Relaxed structures: YInO3

Shear strain was applied to YInO3 between [001] and [010]. The strain is the decrease of the right angle between them, in hundredths of a radian. Only the atoms relaxed in the strained cells.

YInO3 (Pnma), relaxed in r2SCAN:
{"group": "Pnma", "cell": {"a": 5.808, "b": 8.119, "c": 5.484}, "sites": [["In", "4a", 0, 0, 0], ["O", "4c", 0.0691, 0.75, 0.1431], ["O", "8d", 0.1914, 0.5745, 0.6873], ["Y", "4c", 0.0649, 0.25, 0.477]]}

YInO3 (Pnma), +0.75% shear strain between [001] and [010], relaxed in r2SCAN:
{"group": "P2_1/c", "cell": {"a": 5.484, "b": 5.808, "c": 9.764, "beta": 123.74}, "sites": [["In", "2a", 0, 0, 0], ["In", "2d", 0.5, 0, 0.5], ["O", "4e", 0.107, 0.0691, 0.2501], ["O", "4e", 0.2635, 0.6919, 0.0758], ["O", "4e", 0.3862, 0.1908, 0.0732], ["Y", "4e", 0.2743, 0.0649, 0.7513]]}

YInO3 (Pnma), +1.5% shear strain between [001] and [010], relaxed in r2SCAN:
{"group": "P2_1/c", "cell": {"a": 5.484, "b": 5.808, "c": 9.73, "beta": 123.44}, "sites": [["In", "2a", 0, 0, 0], ["In", "2d", 0.5, 0, 0.5], ["O", "4e", 0.1071, 0.069, 0.2502], ["O", "4e", 0.2651, 0.6925, 0.077], ["O", "4e", 0.3853, 0.1902, 0.0719], ["Y", "4e", 0.2755, 0.0649, 0.7525]]}

YInO3 (Pnma), +1.5% shear strain between [001] and [010], relaxed in PBEsol:
{"group": "P2_1/c", "cell": {"a": 5.461, "b": 5.789, "c": 9.716, "beta": 123.33}, "sites": [["In", "2a", 0, 0, 0], ["In", "2d", 0.5, 0, 0.5], ["O", "4e", 0.1041, 0.0711, 0.2502], ["O", "4e", 0.2676, 0.693, 0.079], ["O", "4e", 0.3868, 0.1906, 0.0739], ["Y", "4e", 0.2771, 0.066, 0.7525]]}

YInO3 (Pnma), +2.25% shear strain between [001] and [010], relaxed in r2SCAN:
{"group": "P2_1/c", "cell": {"a": 5.484, "b": 5.808, "c": 9.696, "beta": 123.14}, "sites": [["In", "2a", 0, 0, 0], ["In", "2d", 0.5, 0, 0.5], ["O", "4e", 0.1072, 0.0691, 0.2503], ["O", "4e", 0.2666, 0.693, 0.0783], ["O", "4e", 0.3844, 0.1896, 0.0706], ["Y", "4e", 0.2767, 0.0649, 0.7538]]}

YInO3 (Pnma), +2.25% shear strain between [001] and [010], relaxed in PBEsol:
{"group": "P2_1/c", "cell": {"a": 5.461, "b": 5.789, "c": 9.682, "beta": 123.04}, "sites": [["In", "2a", 0, 0, 0], ["In", "2d", 0.5, 0, 0.5], ["O", "4e", 0.1042, 0.0711, 0.2502], ["O", "4e", 0.269, 0.6934, 0.0803], ["O", "4e", 0.3859, 0.1898, 0.0724], ["Y", "4e", 0.2783, 0.066, 0.7539]]}
